Relaxed crystal structures

Cr2SnTeO8 (Cmmm), relaxed in HSE06:
{"group": "Cmmm", "cell": {"a": 6.389, "b": 6.558, "c": 6.168}, "sites": [["Cr", "4k", 0, 0, 0.2492], ["Sn", "2b", 0.5, 0, 0], ["Te", "2c", 0.5, 0, 0.5], ["O", "4g", 0.1882, 0, 0], ["O", "4h", 0.2013, 0, 0.5], ["O", "8n", 0, 0.3056, 0.2658]]}

Li4Ni3Sn5O16 (P1), relaxed in HSE06:
{"group": "P1", "cell": {"a": 6.037, "b": 5.966, "c": 9.698, "alpha": 90.24, "beta": 89.49, "gamma": 60.29}, "sites": [["Li", "1a", 0, 0, 0], ["Li", "1a", -0.0008, 0.0293, 0.5105], ["Li", "1a", 0.3056, 0.33, 0.6047], ["Li", "1a", 0.6496, 0.6601, 0.093], ["Ni", "1a", 0.1481, 0.166, 0.2798], ["Ni", "1a", 0.3194, 0.8327, 0.7825], ["Ni", "1a", 0.803, 0.3362, 0.7828], ["Sn", "1a", 0.1436, 0.6582, 0.2829], ["Sn", "1a", 0.3135, 0.3232, 0.0028], ["Sn", "1a", 0.6262, 0.6645, 0.5113], ["Sn", "1a", 0.6385, 0.1646, 0.2833], ["Sn", "1a", 0.8156, 0.8239, 0.7823], ["O", "1a", -0.0106, 1.0086, 0.6946], ["O", "1a", 0.0153, 0.4791, 0.1501], ["O", "1a", 0.1667, 0.1363, 0.8942], ["O", "1a", 0.1358, 0.668, 0.9011], ["O", "1a", 0.2984, 0.8352, 0.4008], ["O", "1a", 0.3103, 0.3322, 0.3962], ["O", "1a", 0.4631, 0.4828, 0.1527], ["O", "1a", 0.4725, 0.0273, 0.1491], ["O", "1a", 0.5078, 0.9669, 0.653], ["O", "1a", 0.4632, 0.544, 0.6642], ["O", "1a", 0.6349, 0.6538, 0.8811], ["O", "1a", 0.6666, 0.1682, 0.8969], ["O", "1a", 0.8035, 0.3272, 0.4031], ["O", "1a", 0.8132, 0.832, 0.4047], ["O", "1a", 0.9328, 0.4935, 0.6607], ["O", "1a", 0.9771, 0.9969, 0.1841]]}

MnSn(BO3)2 (R-3), relaxed in HSE06:
{"group": "R-3", "cell": {"a": 4.772, "c": 15.4}, "sites": [["Mn", "3a", 0, 0, 0], ["Sn", "3b", 0, 0, 0.5], ["B", "6c", 0, 0, 0.2446], ["O", "18f", 0.0139, 0.2945, 0.2456]]}

LiFeSnO4 (Imma), relaxed in HSE06:
{"group": "Imma", "cell": {"a": 5.971, "b": 6.218, "c": 8.627}, "sites": [["Li", "4e", 0, 0.25, 0.6291], ["Fe", "4c", 0.25, 0.25, 0.25], ["Sn", "4a", 0, 0, 0], ["O", "8h", 0, 0.0288, 0.2371], ["O", "8i", 0.2304, 0.25, 0.0105]]}

Li5Ni5Sn2O12 (C2), relaxed in HSE06:
{"group": "C2", "cell": {"a": 5.142, "b": 8.942, "c": 9.855, "beta": 100.93}, "sites": [["Li", "2a", 0, 0, 0], ["Li", "4c", 0.2465, 0.4725, 0.252], ["Li", "4c", 0.2483, 0.8379, 0.2454], ["Ni", "2a", 0, 0.3354, 0], ["Ni", "2b", 0, 0.4905, 0.5], ["Ni", "2b", 0, 0.8241, 0.5], ["Ni", "4c", 0.2487, 0.1597, 0.2477], ["Sn", "2a", 0, 0.6677, 0], ["Sn", "2b", 0, 0.1573, 0.5], ["O", "4c", 0.1054, 0.4941, 0.8853], ["O", "4c", 0.111, 0.1847, 0.8884], ["O", "4c", 0.1225, 0.6563, 0.3807], ["O", "4c", 0.125, -0.0019, 0.3768], ["O", "4c", 0.1238, 0.8197, 0.8734], ["O", "4c", 0.1275, 0.319, 0.3806]]}

SrLaFeSnO6 (Pc), relaxed in HSE06:
{"group": "Pc", "cell": {"a": 5.622, "b": 5.673, "c": 9.742, "beta": 125.11}, "sites": [["Sr", "2a", 0, 0.2223, 0], ["La", "2a", 0.4836, 0.2905, 0.4994], ["Fe", "2a", 0.2442, 0.2477, 0.7504], ["Sn", "2a", 0.7439, 0.246, 0.2499], ["O", "2a", 0.0059, 0.4707, 0.7876], ["O", "2a", 0.0797, 0.0378, 0.2926], ["O", "2a", 0.4259, 0.4727, 0.2118], ["O", "2a", 0.4907, 0.0432, 0.7073], ["O", "2a", 0.558, 0.2721, 0.9973], ["O", "2a", 0.9116, 0.2351, 0.5017]]}

Li5Ni3Sn2O10 (P1), relaxed in HSE06:
{"group": "P1", "cell": {"a": 5.124, "b": 5.177, "c": 7.898, "alpha": 71.27, "beta": 71.42, "gamma": 80.55}, "sites": [["Li", "1a", 0, 0, 0], ["Li", "1a", 0.0062, 0.686, 0.7901], ["Li", "1a", 0.0042, 0.8244, 0.3934], ["Li", "1a", 0.4885, 0.7434, 0.0907], ["Li", "1a", 0.9845, 0.464, 0.1763], ["Ni", "1a", 0.5023, 0.5432, 0.4884], ["Ni", "1a", 0.5027, 0.9432, 0.6904], ["Ni", "1a", 1.0001, 0.2449, 0.5877], ["Sn", "1a", 0.4931, 0.3481, 0.8899], ["Sn", "1a", 0.5075, 0.1372, 0.2923], ["O", "1a", 0.2567, 0.9063, 0.5345], ["O", "1a", 0.2633, 0.1058, 0.1353], ["O", "1a", 0.2618, 0.6914, 0.9317], ["O", "1a", 0.2764, 0.4807, 0.3587], ["O", "1a", 0.2806, 0.316, 0.7119], ["O", "1a", 0.7239, 0.7753, 0.2669], ["O", "1a", 0.7235, 0.5847, 0.632], ["O", "1a", 0.739, 0.3759, 0.044], ["O", "1a", 0.7454, 0.1935, 0.4423], ["O", "1a", 0.747, 0.0178, 0.8289]]}

NaFeSnO4 (Pmc21), relaxed in HSE06:
{"group": "Pmc2_1", "cell": {"a": 3.069, "b": 10.975, "c": 9.339}, "sites": [["Na", "2a", 0, 0.1043, 0], ["Na", "2b", 0.5, 0.4032, 0.4852], ["Fe", "2a", 0, 0.1338, 0.6789], ["Fe", "2a", 0, 0.3562, 0.1629], ["Sn", "2b", 0.5, 0.1474, 0.3291], ["Sn", "2b", 0.5, 0.3612, 0.8058], ["O", "2a", 0, 0.0342, 0.2689], ["O", "2a", 0, 0.2706, 0.363], ["O", "2a", 0, 0.3212, 0.664], ["O", "2a", 0, 0.4024, 0.9484], ["O", "2b", 0.5, 0.0945, 0.5407], ["O", "2b", 0.5, 0.1748, 0.818], ["O", "2b", 0.5, 0.2355, 0.1314], ["O", "2b", 0.5, 0.4656, 0.2211]]}

Li2CoSnO4 (P2/m), relaxed in HSE06:
{"group": "P2/m", "cell": {"a": 5.199, "b": 3.054, "c": 5.304, "beta": 110.07}, "sites": [["Li", "1a", 0, 0, 0], ["Li", "1f", 0, 0.5, 0.5], ["Co", "1e", 0.5, 0.5, 0], ["Sn", "1g", 0.5, 0, 0.5], ["O", "2m", 0.276, 0, 0.7468], ["O", "2n", 0.2602, 0.5, 0.2652]]}

CrSnSbO6 (P42nm), relaxed in HSE06:
{"group": "P4_2nm", "cell": {"a": 4.646, "c": 9.288}, "sites": [["Cr", "2a", 0, 0, 0], ["Sn", "2a", 0, 0, 0.3324], ["Sb", "2a", 0, 0, 0.666], ["O", "4c", 0.188, 0.188, 0.8321], ["O", "4c", 0.1968, 0.1968, 0.5045], ["O", "4c", 0.1974, 0.1974, 0.1626]]}

Li2ZnSnO4 (P2/m), relaxed in HSE06:
{"group": "P2/m", "cell": {"a": 5.201, "b": 3.067, "c": 5.279, "beta": 109.44}, "sites": [["Li", "1a", 0, 0, 0], ["Li", "1f", 0, 0.5, 0.5], ["Zn", "1e", 0.5, 0.5, 0], ["Sn", "1g", 0.5, 0, 0.5], ["O", "2m", 0.2737, 0, 0.7473], ["O", "2n", 0.2613, 0.5, 0.267]]}

Li2NiSnO4 (P2/m), relaxed in HSE06:
{"group": "P2/m", "cell": {"a": 5.155, "b": 3.061, "c": 5.199, "beta": 108.62}, "sites": [["Li", "1a", 0, 0, 0], ["Li", "1f", 0, 0.5, 0.5], ["Ni", "1e", 0.5, 0.5, 0], ["Sn", "1g", 0.5, 0, 0.5], ["O", "2m", 0.2729, 0, 0.7532], ["O", "2n", 0.2641, 0.5, 0.2641]]}
